Relaxed point defects in Y2SiO5 (C2/c)

Each is one defect in a periodic cell, named by the atoms that it adds and removes. Nearby atoms may have rearranged, and its site needn't be the most stable one. Unless it was free, the lattice is the bulk crystal's, which may come from another functional.

One O vacancy (O59Si12Y24), relaxed in r2SCAN:
95
Lattice="-5.5571 0 8.8217 -7.2155 10.1085 -0.0011 0 -20.217 0" pbc="T T T"
Y -0.733 -18.563 0.298
Y -0.741 -11.812 0.299
Y -0.738 -5.085 0.309
O -3.269 -9.649 0.572
O -3.246 -2.927 0.55
O -3.252 3.829 0.559
O -0.842 -14.116 0.912
O -0.849 -7.377 0.91
O -0.833 -0.635 0.892
O -6.704 -6.752 1.227
O -6.71 -0.014 1.242
O -6.716 6.718 1.252
Y -2.961 -0.842 1.443
Y -2.973 -14.305 1.454
O -5.269 -11.109 1.545
Y -2.973 -7.575 1.475
O -5.265 -4.352 1.543
O -5.277 2.388 1.529
O -2.729 -12.038 1.593
O -2.736 -5.31 1.597
O -2.737 1.436 1.582
Si -3.71 -10.725 1.709
Si -3.701 -3.984 1.702
Si -3.716 2.756 1.691
Si -6.324 -7.339 2.699
Si -6.307 -0.604 2.709
Si -6.318 6.13 2.721
O -7.307 -8.655 2.798
O -7.288 -1.918 2.839
O -7.298 4.814 2.844
O -4.756 -14.478 2.871
O -4.769 -7.73 2.874
O -4.744 -0.987 2.862
Y -7.038 -10.929 2.967
Y -7.047 -4.184 2.96
Y -7.052 2.545 2.954
O -3.317 -16.879 3.166
O -3.331 -10.136 3.18
O -3.296 -3.381 3.162
O -9.185 -4.024 3.512
O -9.19 2.707 3.519
O -9.175 9.48 3.502
O -6.777 -6.27 3.838
O -6.744 -13.004 3.857
O -6.731 0.475 3.852
Y -9.285 -8.45 4.053
Y -9.289 -1.722 4.107
Y -9.299 4.999 4.112
Y -3.523 -15.131 4.725
Y -3.557 -8.406 4.74
Y -3.499 -1.653 4.715
O -6.13 -10.532 4.989
O -6.026 -3.825 4.969
O -6.019 2.925 4.964
O -3.555 -19.569 5.333
O -3.618 -12.836 5.318
O -3.632 -6.112 5.322
O -9.492 0.015 5.649
O -9.451 -6.787 5.664
O -9.508 6.745 5.662
Y -5.753 -12.594 5.872
Y -5.765 -5.922 5.863
Y -5.724 0.846 5.858
O -5.523 -14.894 5.996
O -5.567 -8.179 6.027
O -8.034 -2.378 5.952
O -5.495 -1.427 5.987
O -8.052 4.347 5.957
Si -6.483 -16.224 6.106
Si -6.699 -9.443 6.124
Si -6.47 -2.751 6.107
Si -9.101 -12.882 7.128
Si -9.087 -6.141 7.12
Si -9.086 0.606 7.113
O -10.051 -11.542 7.241
O -10.084 -4.836 7.199
O -10.075 1.916 7.243
O -7.535 -12.534 7.289
O -7.539 -5.719 7.28
O -7.521 0.995 7.255
Y -9.817 -9.274 7.382
Y -9.819 -2.552 7.364
Y -9.841 4.188 7.374
O -6.078 -16.827 7.568
O -6.146 -10.097 7.572
O -6.076 -3.338 7.577
O -11.928 -9.451 7.914
O -11.95 -2.713 7.922
O -11.971 4.015 7.915
O -9.567 -13.942 8.272
O -9.515 -7.209 8.269
O -9.506 -0.477 8.253
Y -12.079 -5.002 8.509
Y -12.109 1.71 8.481
Y -12.055 8.455 8.52
